Relaxed structures: Si/Ge0.96875Sn0.03125 on Si0.96Ge0.04(110)

Each layer is strained to the substrate's lattice, and an alloy is one quasirandom cell.

Bulk Si, strained in its (110) plane (Si), relaxed in r2SCAN+rVV10:
{"group": "Imma", "cell": {"a": 3.837, "b": 3.847, "c": 5.44}, "sites": [["Si", "4e", 0, 0.25, 0.1248]]}

Bulk Ge0.96875Sn0.03125, strained in its (110) plane (Ge0.96875Sn0.03125), relaxed in r2SCAN+rVV10:
{"group": "Pmm2", "cell": {"a": 7.693, "b": 8.227, "c": 10.88}, "sites": [["Ge", "1a", 0, 0, 0.3764], ["Ge", "1a", 0, 0, 0.8771], ["Ge", "1b", 0, 0.5, 0.3777], ["Ge", "1b", 0, 0.5, 0.8787], ["Ge", "1c", 0.5, 0, 0.8775], ["Ge", "1d", 0.5, 0.5, 0.377], ["Ge", "1d", 0.5, 0.5, 0.8771], ["Ge", "2e", 0.2401, 0, 0.2402], ["Ge", "2e", 0.2502, 0, 0.7473], ["Ge", "2f", 0.2473, 0.5, 0.7497], ["Ge", "2f", 0.2494, 0.5, 0.2474], ["Ge", "2g", 0, 0.2497, 0.497], ["Ge", "2g", 0, 0.2514, 0.9955], ["Ge", "2h", 0.5, 0.2502, 0.9972], ["Ge", "2h", 0.5, 0.262, 0.5045], ["Ge", "4i", 0.2474, 0.252, 0.6297], ["Ge", "4i", 0.2483, 0.2517, 0.1254], ["Sn", "1c", 0.5, 0, 0.3799]]}

A superlattice of the two layers (62 Ge, 64 Si and 2 Sn atoms), relaxed in r2SCAN:
128
Lattice="7.6933 0 0 0 10.88 0 0 0 31.8028" pbc="T T T"
Si 0 0.026 1.004
Si 1.904 4.065 0.997
Si 5.789 4.065 0.997
Si 0 5.432 0.974
Si 1.907 9.562 0.989
Si 5.786 9.562 0.989
Si 3.847 10.875 0.971
Si 3.847 5.344 1.102
Si 0 1.36 2.924
Si 3.847 1.363 2.884
Si 1.914 2.703 2.904
Si 5.779 2.703 2.904
Si 0 6.804 2.882
Si 3.847 6.803 2.923
Si 1.922 8.156 2.878
Si 5.771 8.156 2.878
Si 1.925 4.085 4.809
Si 5.768 4.085 4.809
Si 0 5.439 4.802
Si 3.847 5.444 4.834
Si 1.927 9.511 4.805
Si 5.766 9.511 4.805
Si 0 10.859 4.819
Si 3.847 10.874 4.8
Si 0 1.356 6.726
Si 3.847 1.357 6.72
Si 1.923 2.716 6.723
Si 5.771 2.716 6.723
Si 0 6.798 6.723
Si 3.847 6.798 6.746
Si 1.925 8.154 6.727
Si 5.769 8.154 6.727
Si 1.922 4.075 8.643
Si 5.771 4.075 8.643
Si 0 5.435 8.642
Si 1.923 9.519 8.642
Si 5.771 9.519 8.642
Si 0 10.876 8.645
Si 3.847 10.877 8.641
Si 3.847 5.431 8.652
Si 0 1.357 10.561
Si 3.847 1.358 10.561
Si 1.922 2.713 10.561
Si 5.771 2.713 10.561
Si 0 6.798 10.561
Si 3.847 6.798 10.561
Si 1.923 8.155 10.561
Si 5.77 8.155 10.561
Si 1.922 4.079 12.475
Si 5.771 4.079 12.475
Si 0 5.431 12.478
Si 3.847 5.427 12.467
Si 1.923 9.523 12.476
Si 5.77 9.523 12.476
Si 0 10.873 12.474
Si 3.847 10.873 12.478
Si 0 1.369 14.374
Si 3.847 1.369 14.384
Si 1.923 2.704 14.379
Si 5.77 2.704 14.379
Si 0 6.811 14.38
Si 3.847 6.811 14.356
Si 1.925 8.143 14.376
Si 5.769 8.143 14.376
Ge 0 0.016 16.338
Ge 3.847 5.482 16.326
Ge 3.847 0.033 16.365
Ge 1.925 4.048 16.353
Ge 5.768 4.048 16.353
Ge 0 5.478 16.361
Ge 1.927 9.474 16.358
Ge 5.766 9.474 16.358
Ge 0 1.322 18.376
Ge 3.847 1.333 18.423
Ge 1.912 2.737 18.399
Ge 5.781 2.737 18.399
Ge 0 6.769 18.425
Ge 3.847 6.774 18.373
Ge 1.921 8.191 18.427
Ge 5.773 8.191 18.427
Ge 3.847 5.385 20.341
Ge 0 0.072 20.449
Ge 3.847 0.036 20.481
Ge 1.902 4.023 20.455
Ge 5.792 4.023 20.455
Ge 0 5.473 20.482
Ge 1.906 9.525 20.464
Ge 5.787 9.525 20.464
Ge 0 1.342 22.532
Ge 3.847 1.334 22.541
Ge 1.926 2.753 22.537
Ge 5.767 2.753 22.537
Sn 3.847 6.746 22.506
Ge 0 6.786 22.537
Ge 1.847 8.271 22.533
Ge 5.847 8.271 22.533
Ge 3.847 0.033 24.601
Ge 0 0.053 24.605
Ge 1.905 4.034 24.613
Ge 5.788 4.034 24.613
Ge 0 5.477 24.595
Ge 1.911 9.516 24.61
Ge 5.783 9.516 24.61
Ge 3.847 5.403 24.681
Ge 0 1.323 26.657
Ge 3.847 1.339 26.658
Ge 1.904 2.731 26.658
Ge 5.789 2.731 26.658
Ge 0 6.772 26.657
Ge 3.847 6.78 26.654
Ge 1.918 8.193 26.657
Ge 5.775 8.193 26.657
Ge 3.847 5.405 28.628
Ge 3.847 0.035 28.716
Ge 0 0.057 28.711
Ge 1.905 4.032 28.705
Ge 5.788 4.032 28.705
Ge 0 5.48 28.72
Ge 1.91 9.514 28.705
Ge 5.784 9.514 28.705
Ge 0 1.33 30.795
Ge 3.847 1.324 30.785
Ge 1.926 2.763 30.79
Ge 5.768 2.763 30.79
Sn 3.847 6.745 30.806
Ge 0 6.774 30.79
Ge 1.843 8.283 30.791
Ge 5.85 8.283 30.791
